Relaxed surfaces of BaPdGe (P213)

Miller indices refer to the conventional cell with roughly a = 6.9 Å. A slab's termination, or an adsorbate's site, needn't be the most stable one. Unless it was free, the lattice is the bulk crystal's, which may come from another functional.

A (110) slab with OH added as an adsorbate (8 Ba, 8 Ge, 1 H, 1 O and 8 Pd atoms), relaxed in RPBE with the first 16 atoms held:
26
Lattice="6.9306 0 0 0 9.8014 0 0 0 25.4014" pbc="T T F"
Ba 4.109 7.044 6.936
Ge 0.715 8.286 7.653
Ba 2.677 1.435 7.752
Pd 4.635 3.959 8.191
Pd 5.847 9.667 8.589
Ge 6.375 2.269 8.663
Ge 2.693 4.935 9.311
Pd 2.332 7.414 9.336
Pd 1.08 3.279 10.238
Ba 6.245 5.997 10.179
Ge 4.115 8.931 10.201
Ba 0.763 0 11.352
Ba 4.229 2.45 11.549
Ge 0.65 3.321 12.7
Ba 2.78 6.255 12.722
Pd 4.545 8.972 12.663
Pd 5.866 4.872 13.594
Ge 6.171 7.322 13.578
Ge 2.939 0.153 14.241
Pd 2.414 2.537 14.226
Pd 1.172 8.306 14.687
Ge 4.097 4.062 15.085
Ba 6.224 1.12 15.426
Ba 0.738 4.916 16.215
O 0.196 2.7 17.264
H 0.874 2.305 17.836

A (110) slab (8 Ba, 8 Ge and 8 Pd atoms), relaxed in RPBE with the first 16 atoms held:
24
Lattice="6.9306 0 0 0 9.8014 0 0 0 25.4014" pbc="T T F"
Ba 4.109 7.044 6.936
Ge 0.715 8.286 7.653
Ba 2.677 1.435 7.752
Pd 4.635 3.959 8.191
Pd 5.847 9.667 8.589
Ge 6.375 2.269 8.663
Ge 2.693 4.935 9.311
Pd 2.332 7.414 9.336
Pd 1.08 3.279 10.238
Ba 6.245 5.997 10.179
Ge 4.115 8.931 10.201
Ba 0.763 0 11.352
Ba 4.229 2.45 11.549
Ge 0.65 3.321 12.7
Ba 2.78 6.255 12.722
Pd 4.545 8.972 12.663
Pd 5.796 4.838 13.562
Ge 6.164 7.32 13.595
Ge 2.907 0.192 14.232
Pd 2.382 2.595 14.314
Pd 1.171 8.303 14.716
Ba 6.148 1.024 15.152
Ge 4.185 3.965 15.254
Ba 0.631 5.224 15.971
